Relaxed point defects in Sr2ScO3F (P4/nmm)

Each is one defect in a periodic cell, named by the atoms that it adds and removes. Nearby atoms may have rearranged, and its site needn't be the most stable one. Unless it was free, the lattice is the bulk crystal's, which may come from another functional.

One F vacancy (F15O48Sc16Sr32, charge +1), loosely relaxed in r2SCAN:
111
Lattice="8.0889 8.0889 0 -8.0889 8.0889 0 0 0 12.8762" pbc="T T T"
O -1.038 3.343 1.074
O -1.006 6.773 1.078
O -4.997 7.363 1.055
O 3.029 7.379 1.074
O -5.026 10.83 1.055
O 3.036 10.84 1.077
O -0.997 11.422 1.072
O -1.058 14.851 1.064
Sr -2.999 5.059 1.337
Sr 0.976 5.051 1.322
Sr -7.003 9.098 1.321
Sr -3.049 9.103 1.33
Sr 1.045 9.106 1.337
Sr 5.013 9.104 1.312
Sr -3.002 13.133 1.332
Sr 0.973 13.154 1.323
Sc -1.013 3.074 3.048
Sc -5.04 7.115 3.035
Sc -5.046 11.086 3.036
Sc -1.021 15.12 3.036
O -0.996 1.008 3.097
O -5.046 5.061 3.125
O 3.035 5.055 3.103
Sc -1.003 7.034 3.067
Sc 3.033 7.121 3.064
O -1.006 9.1 3.09
Sc 3.036 11.083 3.069
Sc -1.002 11.166 3.062
O 1.015 3.021 3.327
O -7.076 7.083 3.279
O -3.026 3.028 3.418
O -3.028 7.073 3.407
O 1.014 7.074 3.392
O 5.056 7.08 3.409
O -3.029 11.126 3.373
O 1.017 11.128 3.39
O -5.047 9.1 3.582
O -1.014 13.151 3.642
O -1.01 5.047 3.654
O 3.037 9.103 3.654
Sr 0.924 0.989 4.784
Sr 1.119 5.042 4.885
Sr 4.937 5.038 4.875
Sr -3.148 5.068 4.88
Sr -2.918 9.105 4.87
Sr 0.903 9.103 4.899
Sr 5.182 9.095 4.892
Sr 1.11 13.164 4.884
F -0.896 2.587 5.612
F 2.972 3.314 5.568
F 3.036 6.648 5.599
F -5.208 6.852 5.573
F -1.01 7.479 5.584
F 7.188 7.479 5.594
F -1.025 10.734 5.574
F 3.033 11.562 5.609
F 0.61 5.12 7.304
F -2.719 5.151 7.323
F -3.418 9.088 7.288
F 4.637 9.1 7.305
F -2.707 13.06 7.316
F 0.63 13.069 7.311
F 1.364 9.111 7.351
Sr -1.065 3.192 7.98
Sr -0.989 6.987 8
Sr -4.918 7.08 8.002
Sr 3.013 7.194 8.005
Sr 3.013 11.012 8.009
Sr -4.923 11.112 7.997
Sr -0.987 11.215 7.997
Sr -1.069 15.01 7.976
O -0.988 1.011 9.147
O 1.043 2.991 9.286
O -5.04 5.044 9.289
O 3.046 5.066 9.272
O -7.046 7.119 9.275
O -1.009 9.101 9.256
O 5.049 7.083 9.494
O -3.001 11.132 9.542
O 5.053 11.118 9.494
O -2.996 7.067 9.561
O 1.009 7.06 9.56
O -5.066 9.098 9.622
O 1.008 11.142 9.573
Sc 0.967 1.009 9.825
O -1.001 5.019 9.788
Sc 1.052 5.019 9.797
Sc 5.029 5.071 9.844
Sc -2.989 9.101 9.813
Sc 0.974 9.1 9.846
O 3.039 9.101 9.814
Sc 5.11 9.101 9.813
O -1.004 13.182 9.783
Sc 1.05 13.183 9.797
Sc -3.055 5.037 9.853
Sr -1.012 11.084 11.549
Sr 3.015 11.18 11.549
Sr -1.019 3.017 11.58
Sr -5.003 7.042 11.557
Sr 3.011 7.022 11.55
Sr -1.015 7.115 11.553
Sr 7.065 7.092 11.575
Sr -5.007 11.154 11.557
O 0.744 1.007 11.786
O 1.302 4.942 11.784
O -3.319 5.033 11.825
O 4.761 5.07 11.817
O -2.794 9.108 11.796
O 0.684 9.095 11.821
O 5.417 9.102 11.791
O 1.297 13.27 11.784

One F vacancy (F15O48Sc16Sr32, charge -1), relaxed in r2SCAN:
111
Lattice="8.0889 8.0889 0 -8.0889 8.0889 0 0 0 12.8762" pbc="T T T"
O -0.937 3.312 1.059
O -1.006 6.782 1.064
O -5.048 7.374 1.079
O 2.984 7.386 1.058
O -5.068 10.834 1.085
O 2.971 10.793 1.051
O -1.013 11.429 1.07
O -0.966 14.887 1.064
Sr -2.973 5.043 1.327
Sr 0.984 5.061 1.321
Sr -7.03 9.098 1.331
Sr -3.087 9.111 1.33
Sr 1.024 9.093 1.31
Sr 5.001 9.095 1.338
Sr 0.975 13.146 1.324
Sr -2.987 13.159 1.325
Sc -0.998 3.068 3.049
Sc 3.02 7.12 3.039
Sc 3.02 11.078 3.025
O -1.007 1.011 3.129
O 3.026 5.065 3.08
Sc -1.011 7.04 3.052
Sc -5.043 7.104 3.07
O -1.022 9.102 3.087
Sc -5.051 11.092 3.079
Sc -1.014 11.163 3.056
O 3.034 13.132 3.067
Sc -1.003 15.129 3.059
O 5.049 11.113 3.237
O 5.048 7.083 3.271
O 1.017 3.036 3.44
O -3.024 7.063 3.382
O 1.005 7.084 3.391
O -3.03 11.134 3.377
O 1.005 11.118 3.392
O 1.022 15.151 3.409
O -0.992 5.056 3.589
O -5.048 9.096 3.636
O 3.027 9.1 3.624
O -0.996 13.143 3.61
Sr 0.887 0.997 4.89
Sr -3.086 4.987 4.887
Sr 1.13 5.06 4.896
Sr 4.989 5.11 4.888
Sr -2.933 9.096 4.899
Sr 0.901 9.1 4.88
Sr 5.133 9.105 4.867
Sr 1.137 13.138 4.892
F -1.289 2.842 5.508
F 6.873 7.332 5.497
F 3.081 11.468 5.549
F 3.144 3.518 5.565
F -4.954 6.582 5.561
F 3.063 6.727 5.554
F -0.998 7.463 5.573
F -1.015 10.731 5.571
F -2.652 5.09 7.326
F 0.613 5.084 7.313
F -3.311 9.077 7.344
F 1.417 9.11 7.287
F 4.681 9.092 7.303
F 0.633 13.117 7.312
F -2.621 13.153 7.312
Sr -0.968 3.095 7.98
Sr -1.026 6.972 7.997
Sr -5.032 7.166 7.974
Sr 3.04 7.192 7.989
Sr -5.045 11.026 7.972
Sr 3.044 11.016 7.989
Sr -1.018 11.236 7.993
Sr -0.966 15.112 7.976
O 3.039 5.071 9.229
O -1.007 9.102 9.238
O 3.041 13.13 9.248
O 7.067 9.1 9.388
O 1.008 7.087 9.484
O 5.053 7.087 9.493
O -3.022 11.131 9.517
O 1.01 11.115 9.484
O 5.057 11.112 9.481
O 1.036 3.051 9.586
O -7.053 7.059 9.58
O -3.018 7.072 9.559
Sc 0.999 1.009 9.774
Sc -3.06 5.039 9.819
O -1.002 5.049 9.799
Sc 1.058 5.065 9.824
Sc 5.024 5.069 9.812
O -5.031 9.1 9.765
Sc -2.988 9.104 9.818
Sc 0.964 9.102 9.819
O 3.023 9.102 9.784
Sc 5.084 9.1 9.839
O -1.004 13.15 9.795
Sc 1.056 13.136 9.824
Sr -0.971 2.953 11.525
Sr 3.02 3.058 11.537
Sr -5.068 7.044 11.533
Sr 3.039 7.043 11.545
Sr -1.018 7.114 11.54
Sr 7.116 7.152 11.524
Sr -1.017 11.097 11.546
Sr 3.035 11.155 11.547
O 0.772 1.006 11.821
O -3.334 5.025 11.81
O 1.338 5.097 11.809
O 4.751 5.066 11.803
O -2.73 9.119 11.814
O 0.687 9.103 11.799
O 5.319 9.099 11.829
O 1.322 13.104 11.811

One O vacancy (F16O47Sc16Sr32, charge +2), loosely relaxed in r2SCAN:
111
Lattice="8.0889 8.0889 0 -8.0889 8.0889 0 0 0 12.8762" pbc="T T T"
O -1.008 2.766 1.074
O 3.026 6.656 1.067
O -1.015 7.346 1.074
O 7.094 7.347 1.074
O -1.027 10.853 1.074
O 3.041 11.542 1.064
Sr 0.914 1.009 1.239
O 3.05 3.093 1.175
O -5.075 7.034 1.174
Sr -2.935 9.098 1.238
Sr 1.018 5.028 1.292
Sr -3.037 5.077 1.293
Sr 0.952 9.102 1.307
Sr 5.114 9.097 1.308
Sr -3.04 13.124 1.289
Sr 1.016 13.165 1.291
Sc 3.034 7.036 3.017
O 3.034 9.1 3.008
Sc 3.033 11.163 3.015
Sc -1.018 2.98 3.055
O -1.011 5.055 3.132
Sc -1.004 7.13 3.055
Sc 7.069 7.13 3.056
Sc -1.003 11.067 3.055
O -1.012 13.143 3.13
Sc 3.037 3.156 3.167
Sc -5.06 6.959 3.165
O 1.057 2.83 3.376
O -3.039 3.065 3.365
O 1.017 7.045 3.366
O 5.049 7.045 3.358
O -7.039 7.272 3.393
O -3.08 7.28 3.375
O -3.074 10.925 3.391
O 1.018 11.154 3.356
O -0.918 9.098 3.621
O 6.985 9.1 3.62
O 3.032 5.03 3.661
O -5.055 5.082 3.652
Sr -2.899 5.026 4.899
Sr 0.874 5.084 4.9
Sr 1.166 9.1 4.877
Sr 4.902 9.1 4.878
Sr 0.874 13.116 4.898
Sr -2.894 13.171 4.9
Sr 0.877 1.013 5.045
Sr -2.899 9.095 5.045
F -5.056 7.649 5.415
F -5.056 10.546 5.415
F -0.943 3.367 5.548
F -1.079 6.741 5.548
F 3.039 7.436 5.53
F 3.029 10.768 5.528
F -1.06 11.453 5.549
F -0.96 14.833 5.549
F -3.411 5.044 7.275
F 4.667 5.043 7.273
F 1.389 5.063 7.275
F 0.61 9.09 7.272
F 5.455 9.111 7.272
F 1.398 13.154 7.272
F 0.6 1.006 7.402
F -2.622 9.105 7.402
Sr -1.042 2.939 8.015
Sr 3.033 3.127 7.968
Sr -5.056 6.984 7.968
Sr 3.032 6.967 7.987
Sr -0.981 7.173 8.015
Sr 7.049 7.176 8.015
Sr -0.982 11.023 8.015
Sr 3.034 11.232 7.988
O -5.055 9.099 9.219
O 3.034 9.1 9.212
O -1.011 5.055 9.268
O -1.011 13.144 9.26
O 1.009 3.032 9.467
O -7.08 7.079 9.477
O -3.031 7.078 9.467
O 1.025 7.07 9.522
O 5.043 7.071 9.51
O -3.03 11.119 9.477
O 1.023 11.127 9.512
O 5.042 11.128 9.526
Sc 0.983 5.041 9.821
O 3.035 5.032 9.757
O -5.057 5.077 9.757
Sc -3.005 5.069 9.822
Sc -7.046 9.101 9.786
Sc -3.065 9.098 9.787
O -0.994 9.098 9.796
Sc 1.067 9.099 9.828
Sc 5.001 9.099 9.828
O 7.062 9.101 9.794
Sc -3.003 13.13 9.818
Sc 0.981 13.157 9.819
Sr -1.019 3.073 11.518
Sr -1 7.035 11.519
Sr 3.035 7.097 11.54
Sr 3.034 11.099 11.538
Sr -1 11.162 11.52
Sr -1.023 15.124 11.519
Sr -5.06 7.143 11.552
Sr -5.052 11.057 11.552
O 0.736 5.02 11.811
O -2.757 5.09 11.812
O -6.787 9.106 11.779
O -3.327 9.095 11.779
O 1.326 9.101 11.815
O 4.745 9.092 11.815
O -2.753 13.117 11.808
O 0.731 13.171 11.809

One O vacancy (F16O47Sc16Sr32, charge +1, atomic moments summing to 0.4 μB), loosely relaxed in r2SCAN:
111
Lattice="8.0889 8.0889 0 -8.0889 8.0889 0 0 0 12.8762" pbc="T T T"
O -1.02 2.739 1.068
O 3.037 3.248 1.11
O 3.034 6.716 1.067
O -5.061 6.863 1.11
O -1.003 7.372 1.068
O 7.067 7.369 1.069
O -1.001 10.83 1.068
O 3.032 11.483 1.066
Sr 0.897 1.009 1.27
Sr 1.048 5.04 1.308
Sr 5.02 5.038 1.307
Sr -3.072 5.071 1.308
Sr -2.92 9.102 1.269
Sr 0.97 9.099 1.314
Sr 5.096 9.101 1.315
Sr 1.047 13.161 1.307
Sc 3.034 7.031 3.039
O 3.034 9.1 3.044
Sc 3.033 11.168 3.038
Sc -1.022 2.988 3.053
Sc 3.034 3.094 3.094
O -1.011 5.055 3.1
Sc -5.057 7.017 3.094
Sc -1 7.122 3.053
Sc 7.067 7.123 3.054
Sc -1 11.076 3.054
O -1.011 13.144 3.102
O 1.028 2.932 3.371
O -3.041 3.055 3.374
O 1.018 7.055 3.374
O 5.049 7.056 3.371
O -7.062 7.181 3.378
O -3.05 7.179 3.37
O -3.049 11.018 3.378
O 1.017 11.143 3.37
O 3.034 5.021 3.634
O -5.057 5.09 3.632
O -0.962 9.099 3.626
O 7.028 9.1 3.626
Sr -2.913 5.056 4.883
Sr 0.891 5.054 4.883
Sr 1.144 9.099 4.879
Sr 4.923 9.1 4.879
Sr -2.912 13.142 4.883
Sr 0.89 13.145 4.883
Sr 0.999 1.013 4.969
Sr -3.021 9.097 4.969
F -5.053 7.541 5.504
F -5.057 10.658 5.504
F -0.979 3.404 5.558
F -1.043 6.706 5.558
F 3.038 7.461 5.551
F 3.029 10.74 5.55
F -1.033 11.492 5.558
F -0.988 14.796 5.558
F -3.426 5.046 7.288
F 1.403 5.064 7.289
F 4.663 5.053 7.289
F 0.611 9.093 7.291
F 5.455 9.106 7.292
F 1.403 13.145 7.289
F 0.603 1.008 7.356
F -2.624 9.102 7.355
Sr -1.029 2.93 8.005
Sr 3.033 3.138 7.98
Sr -5.055 6.972 7.981
Sr 3.033 6.966 7.991
Sr -0.994 7.18 8.004
Sr 7.061 7.182 8.004
Sr -0.994 11.018 8.004
Sr 3.033 11.234 7.991
O -5.055 9.099 9.23
O 3.034 9.1 9.226
O -1.011 5.055 9.254
O -1.011 13.144 9.252
O 1.009 3.032 9.482
O -3.031 7.078 9.482
O 1.019 7.074 9.513
O 5.049 7.074 9.509
O -3.03 11.12 9.485
O 1.018 11.125 9.51
O 5.048 11.125 9.514
O 1.008 15.167 9.485
Sc 0.977 5.048 9.821
O 3.034 5.042 9.775
O -5.056 5.068 9.776
Sc -2.998 5.063 9.822
Sc -7.043 9.1 9.802
Sc -3.067 9.099 9.802
O -1.001 9.099 9.794
Sc 1.061 9.099 9.825
Sc 5.007 9.099 9.825
O 7.068 9.1 9.794
Sc -2.998 13.136 9.82
Sc 0.976 13.151 9.821
Sr -1.023 3.078 11.53
Sr -0.998 7.031 11.53
Sr -5.058 7.133 11.546
Sr 3.032 7.109 11.542
Sr -5.051 11.065 11.546
Sr 3.035 11.088 11.542
Sr -1.002 11.166 11.53
Sr -1.019 15.12 11.53
O 0.712 5.036 11.808
O -2.733 5.074 11.809
O -6.771 9.101 11.79
O -3.339 9.098 11.79
O 1.332 9.1 11.809
O 4.735 9.097 11.809
O -2.732 13.127 11.807
O 0.709 13.16 11.807

One Sr vacancy (F16O48Sc16Sr31, charge -2), relaxed in r2SCAN:
111
Lattice="8.0889 8.0889 0 -8.0889 8.0889 0 0 0 12.8762" pbc="T T T"
O 2.908 3.409 1.049
O -4.572 6.988 1.035
O 6.599 6.974 1.044
O 2.727 11.071 1.048
O -0.889 3.427 1.052
O -1.215 7.091 1.094
O 3.242 7.095 1.097
O -0.72 11.081 1.053
Sr -2.943 5.04 1.316
Sr 4.961 5.036 1.316
Sr 1.015 5.09 1.317
Sr -3.009 9.026 1.346
Sr 5.041 9.022 1.349
Sr 1.004 9.087 1.345
Sr 1.008 13.085 1.335
Sc -0.924 3.019 2.98
Sc 2.946 3.015 2.98
Sc -5.033 7.097 2.957
Sc 7.059 7.096 2.967
Sc -0.983 11.121 3.043
Sc 3.006 11.122 3.033
Sc -1.052 7.064 3.103
Sc 3.079 7.062 3.108
O -3.04 11.11 3.102
O 5.062 11.111 3.097
O 1.014 15.063 3.131
O 1.013 7.079 3.159
O -5.047 5.05 3.335
O -4.988 9.098 3.383
O -1.009 9.098 3.386
O 3.034 9.099 3.388
O 7.014 9.101 3.382
O -1.014 13.138 3.351
O 3.039 5.048 3.471
O -1.016 5.051 3.473
O -3.039 7.076 3.629
O 5.064 7.076 3.641
O 1.013 11.122 3.595
O 1.011 3.072 3.675
Sr -7.073 8.958 4.747
Sr -3.059 4.939 4.863
Sr 1.01 5.156 4.906
Sr 1.013 9.021 4.889
Sr -3.046 9.205 4.881
Sr 5.07 9.214 4.88
Sr -3.009 13.021 4.865
Sr 1.02 13.256 4.862
F -1.477 3.036 5.633
F -5.433 7.043 5.595
F -0.62 7.131 5.597
F 2.635 7.123 5.598
F -4.588 11.113 5.633
F -1.353 11.106 5.579
F 3.378 11.125 5.579
F -0.612 15.147 5.595
F 1.013 1.451 7.22
F 1.005 4.722 7.336
F -3.011 5.444 7.299
F 5.044 5.447 7.3
F -2.987 8.691 7.311
F 5.001 8.706 7.31
F 1.02 9.482 7.336
F 1.017 12.693 7.29
Sr -0.911 3.05 7.986
Sr 2.93 3.045 7.986
Sr -4.927 7.052 7.986
Sr -1.117 7.083 8.005
Sr 3.141 7.086 8.003
Sr 6.955 7.055 7.982
Sr -0.896 11.106 8.006
Sr 2.924 11.109 8.006
O 1.013 7.089 9.238
O -3.024 11.112 9.226
O 5.049 11.114 9.232
O 1.014 15.144 9.162
O -5.048 9.09 9.42
O 7.072 9.092 9.405
O -1.013 5.072 9.496
O 3.037 5.069 9.487
O -1.014 9.098 9.549
O -1.005 13.12 9.491
O 3.032 13.123 9.494
O 3.04 9.101 9.557
O 1.01 3.043 9.728
Sc -7.079 9.058 9.721
Sc -3.032 5.006 9.839
Sc 1.013 5.094 9.791
O -3.035 7.073 9.804
O 5.061 7.072 9.794
Sc -3.052 9.134 9.824
Sc 5.08 9.133 9.822
O 1.013 11.121 9.839
Sc -3.032 13.094 9.83
Sc 1.013 13.198 9.84
Sc 1.013 9.055 9.864
Sr -0.947 2.979 11.617
Sr 2.974 2.985 11.61
Sr -0.972 7.037 11.557
Sr 3.003 7.035 11.558
Sr -5.157 7.191 11.628
Sr 7.173 7.187 11.631
Sr -1.098 11.12 11.551
Sr 3.124 11.122 11.551
O -7.083 8.859 11.661
O -3.006 4.701 11.79
O 1.015 5.339 11.774
O 1.012 8.728 11.826
O -3.103 9.388 11.812
O 5.134 9.375 11.813
O -3.057 12.797 11.786
O 1.009 13.512 11.816

One Sc vacancy (F16O48Sc15Sr32, charge -3), relaxed in r2SCAN:
111
Lattice="8.0889 8.0889 0 -8.0889 8.0889 0 0 0 12.8762" pbc="T T T"
O 3.055 3.363 1.046
O -1.082 2.739 1.106
O -5.05 6.747 1.063
O 3.064 6.779 1.083
O -1.026 7.397 1.07
O 7.012 7.36 1.111
O -1.022 10.812 1.069
O 3.059 11.428 1.086
Sr -3.047 5.036 1.246
Sr 5.051 5.082 1.246
Sr 1.067 5.051 1.304
Sr -3.026 9.1 1.303
Sr 0.974 9.105 1.293
Sr 5.077 9.097 1.283
Sr 1.062 13.149 1.306
Sr 0.902 1.002 1.466
Sc 3.043 3.087 3.011
Sc -5.048 7.022 3.029
Sc -1.019 7.121 3.048
Sc -1.018 11.079 3.05
Sc -1.033 3.004 3.07
O -1.016 5.063 3.082
Sc 3.04 7.032 3.063
Sc 7.054 7.104 3.079
O -5.045 9.1 3.075
O 3.034 9.099 3.069
Sc 3.039 11.167 3.068
O -1.017 13.135 3.09
O 1.012 3.045 3.348
O 1.009 7.076 3.35
O -3.036 7.08 3.386
O 5.046 7.073 3.433
O -3.037 11.119 3.384
O 1.009 11.122 3.354
O 5.048 11.125 3.433
O 1.009 15.155 3.367
O -1.01 1.011 3.644
O 3.027 5.052 3.647
O -1.015 9.099 3.639
O 3.027 13.146 3.659
Sr -6.94 9.105 4.846
Sr 0.904 5.041 4.888
Sr -2.924 5.069 4.907
Sr -3.159 9.104 4.889
Sr 1.111 9.097 4.868
Sr 4.957 9.098 4.903
Sr -2.932 13.124 4.906
Sr 0.897 13.153 4.894
F -0.995 6.697 5.54
F 3.008 7.468 5.543
F 3.001 10.725 5.54
F -0.997 11.501 5.543
F -0.99 3.439 5.594
F -5.056 7.492 5.584
F -5.066 10.715 5.59
F -1.013 14.754 5.593
F 0.653 1.003 7.131
F 0.538 9.105 7.22
F 4.586 4.934 7.26
F 1.42 5.036 7.263
F -3.505 5.153 7.254
F -2.614 9.112 7.265
F 5.49 9.107 7.25
F 1.405 13.169 7.272
Sr 3.051 6.917 7.979
Sr -1.023 7.183 7.99
Sr -1.031 11.021 7.994
Sr 3.051 11.275 7.976
Sr -0.854 2.8 8.113
Sr 2.944 3.029 8.097
Sr -5.147 7.091 8.09
Sr 7.231 7.312 8.112
O 3.013 9.098 9.116
O -1 5.067 9.197
O -1.003 13.136 9.196
O 1.023 7.098 9.434
O 5.031 7.073 9.431
O -4.944 9.102 9.356
O 1.018 11.099 9.434
O 5.03 11.123 9.438
O -2.987 7.067 9.508
O -2.986 11.13 9.544
O 1.019 3.121 9.618
O 1.022 15.079 9.61
Sc -2.97 5.037 9.826
Sc 0.973 5.071 9.846
O 3.051 5.078 9.807
O -0.972 9.096 9.794
Sc 1.077 9.099 9.807
Sc 4.988 9.099 9.802
O 6.959 9.099 9.806
Sc 0.978 13.13 9.824
O 3.051 13.12 9.78
Sc -2.968 13.161 9.842
Sc -3.05 9.094 9.863
Sr -5.312 7.353 11.426
Sr -5.314 10.815 11.414
Sr -0.758 2.808 11.484
Sr -1.054 7.009 11.533
Sr 3.053 7.076 11.536
Sr 3.055 11.139 11.535
Sr -1.027 11.192 11.524
Sr -0.765 15.372 11.482
O -2.669 4.987 11.794
O 0.73 5.17 11.84
O -3.328 9.074 11.849
O 1.36 9.104 11.802
O 4.668 9.099 11.803
O 0.764 13.032 11.83
O -2.623 13.231 11.8
O -6.971 9.094 12.098

One Sc vacancy (F16O48Sc15Sr32, charge -2, atomic moments summing to 0.9 μB), loosely relaxed in r2SCAN:
111
Lattice="8.0889 8.0889 0 -8.0889 8.0889 0 0 0 12.8762" pbc="T T T"
O 3.046 3.37 1.043
O -1.081 2.742 1.104
O -5.046 6.74 1.053
O 3.07 6.779 1.079
O -1.025 7.393 1.066
O 7.007 7.362 1.107
O -1.015 10.81 1.066
O 3.059 11.422 1.082
Sr -3.049 5.028 1.254
Sr 1.067 5.06 1.308
Sr 5.048 5.077 1.253
Sr -3.02 9.103 1.307
Sr 0.978 9.097 1.302
Sr 5.079 9.101 1.292
Sr 1.064 13.146 1.311
Sr 0.896 1.003 1.468
Sc 3.042 3.086 3.009
Sc -5.049 7.023 3.02
Sc -1.017 7.12 3.046
Sc -1.017 11.078 3.047
Sc -1.032 3.006 3.07
O -1.016 5.064 3.084
Sc 3.04 7.034 3.062
Sc 7.057 7.102 3.076
O -5.043 9.1 3.071
O 3.035 9.099 3.078
Sc 3.04 11.165 3.065
O -1.016 13.133 3.09
O 1.011 3.046 3.345
O -3.036 7.081 3.376
O 1.01 7.077 3.352
O 5.047 7.073 3.427
O -3.036 11.116 3.378
O 1.01 11.12 3.352
O 5.048 11.125 3.431
O 1.01 15.153 3.36
O -1.011 1.011 3.635
O 3.028 5.052 3.638
O -1.015 9.099 3.635
O 3.028 13.145 3.647
Sr -6.94 9.103 4.838
Sr 0.905 5.046 4.883
Sr -2.928 5.074 4.898
Sr -3.156 9.101 4.884
Sr 1.109 9.097 4.872
Sr 4.957 9.099 4.901
Sr -2.933 13.122 4.898
Sr 0.901 13.15 4.887
F -0.997 6.698 5.548
F 3.001 10.723 5.55
F -0.995 11.499 5.55
F -0.995 3.451 5.587
F -5.05 7.493 5.586
F 3.007 7.472 5.551
F -5.06 10.709 5.591
F -1.012 14.745 5.586
F 0.632 1.001 7.131
F 4.591 4.949 7.267
F 1.416 5.026 7.28
F -3.505 5.15 7.261
F -2.64 9.108 7.295
F 0.551 9.101 7.253
F 5.482 9.105 7.274
F 1.406 13.179 7.286
Sr 3.05 6.925 7.974
Sr -1.027 7.183 7.985
Sr -1.031 11.018 7.988
Sr 3.049 11.271 7.97
Sr -0.861 2.823 8.068
Sr 2.961 3.046 8.074
Sr -5.129 7.069 8.069
Sr 7.221 7.285 8.067
O -0.998 5.064 9.196
O 3.026 9.099 9.179
O -0.998 13.136 9.199
O 1.017 7.096 9.443
O 5.052 7.08 9.422
O -4.992 9.099 9.384
O 1.015 11.104 9.443
O 5.053 11.118 9.422
O -3.002 7.075 9.507
O -3.002 11.122 9.526
O 1.022 3.099 9.598
O 1.021 15.104 9.596
Sc -2.971 5.038 9.824
Sc 0.975 5.077 9.832
O 3.047 5.08 9.788
O -0.988 9.099 9.834
Sc 1.068 9.099 9.828
Sc 4.999 9.1 9.782
O 7.009 9.097 9.789
Sc 0.978 13.123 9.823
O 3.046 13.122 9.772
Sc -2.97 13.161 9.833
Sc -3.05 9.097 9.872
Sr -5.317 10.832 11.45
Sr -0.787 2.838 11.509
Sr -1.046 6.995 11.548
Sr 3.067 7.085 11.547
Sr -5.32 7.351 11.457
Sr 3.076 11.125 11.548
Sr -1.039 11.206 11.546
Sr -0.786 15.352 11.51
O -2.661 4.972 11.785
O 0.725 5.136 11.82
O -3.35 9.083 11.841
O 1.38 9.106 11.803
O 4.722 9.098 11.781
O 0.746 13.059 11.816
O -2.636 13.241 11.788
O -6.975 9.099 12.102

One interstitial F atom (F17O48Sc16Sr32, charge -1), relaxed in r2SCAN:
113
Lattice="8.0889 8.0889 0 -8.0889 8.0889 0 0 0 12.8762" pbc="T T T"
O -1.347 2.976 1.021
O 2.765 6.944 1.026
O -0.807 7.188 1.022
O 3.326 11.191 1.031
O -5.384 7.091 1.068
O -1.267 11.037 1.056
O -4.871 11.168 1.062
O -0.726 15.132 1.065
Sr -3.059 5.034 1.321
Sr 0.961 5.092 1.304
Sr 1.008 9.042 1.309
Sr -7.115 9.057 1.291
Sr 5.034 9.123 1.332
Sr -3.098 9.176 1.325
Sr -3.042 13.037 1.337
Sr 0.999 13.172 1.296
Sc -1.092 3.024 2.998
O 0.942 3.044 3.044
Sc 2.989 7.034 3.018
Sc -1.019 7.108 3.018
Sc -1.033 11.085 3.048
O 1.024 11.1 3.04
Sc 3.064 11.123 3.004
Sc 2.996 3.048 3.061
O 5.037 7.025 3.094
Sc -5.122 7.095 3.065
O -3.068 7.117 3.096
Sc -0.997 15.13 3.06
O -1.074 5.062 3.22
O 3.041 9.082 3.216
O 7.03 9.082 3.331
O -5.06 5.06 3.354
O -5.12 9.117 3.39
O -3.062 11.115 3.427
O -1.005 13.106 3.384
O 2.99 5.047 3.495
O 0.984 7.069 3.481
O -1.017 9.092 3.496
O 5.031 11.113 3.607
O 0.984 15.155 3.64
Sr 5.009 8.99 4.848
Sr 0.919 1.116 4.866
Sr 0.887 5.008 4.872
Sr 5.038 5.071 4.925
Sr -3.033 5.15 4.851
Sr -3.065 9.08 4.931
Sr 1.077 9.132 4.875
Sr 1.035 13.013 4.866
F 2.361 3.039 5.547
F -0.751 3.083 5.53
F -1.207 6.808 5.525
F -4.664 7.064 5.542
F 6.659 7.095 5.526
F 3.189 7.322 5.524
F 2.712 11.042 5.53
F -0.406 11.098 5.554
F -3.084 11.132 6.323
F -3.093 4.68 7.286
F 1.077 5.426 7.331
F -7.195 8.668 7.267
F 0.912 8.721 7.338
F 5.051 9.411 7.297
F 1.041 13.539 7.269
F 4.752 5.394 7.38
F -2.638 8.825 7.37
Sr 3.084 3.174 7.9
Sr -1.127 10.968 7.902
Sr -1.165 3.033 7.979
Sr -5.151 7.046 7.956
Sr -0.963 7.079 8.001
Sr 2.959 7.064 8.003
Sr 3.125 11.087 7.98
Sr -1.007 15.16 7.959
O 0.961 3.045 9.209
O 1.003 11.088 9.219
O -5.087 9.132 9.278
O -1.033 13.092 9.334
O -3.093 7.05 9.404
O -1.057 5.057 9.477
O 5.06 7.084 9.478
O 3.035 9.083 9.486
O 7.056 9.113 9.485
O -3.063 11.11 9.526
O 3.003 13.106 9.48
O 3.007 5.051 9.644
Sc 1 1.043 9.724
O -1.031 9.081 9.695
Sc 0.972 13.087 9.736
O 0.987 15.153 9.724
Sc 0.968 5.013 9.836
Sc 5.06 5.061 9.776
O 0.99 7.069 9.813
Sc -3.09 9.068 9.754
Sc 1.011 9.125 9.849
O 5.034 11.113 9.786
Sc -3.073 5.075 9.856
Sc 5.046 9.065 9.879
Sr -0.976 2.985 11.523
Sr 2.994 3.011 11.526
Sr 3.101 7.034 11.513
Sr -5.079 7.102 11.529
Sr -1.132 7.098 11.507
Sr -1.013 11.12 11.523
Sr 2.961 11.154 11.533
Sr -1.047 15.114 11.526
O 1.054 1.253 11.736
O 0.933 12.879 11.747
O 0.908 4.703 11.807
O -3.09 5.354 11.828
O 5.064 8.801 11.849
O -3.244 8.956 11.767
O 1.09 9.431 11.818
O -2.912 13.245 11.789
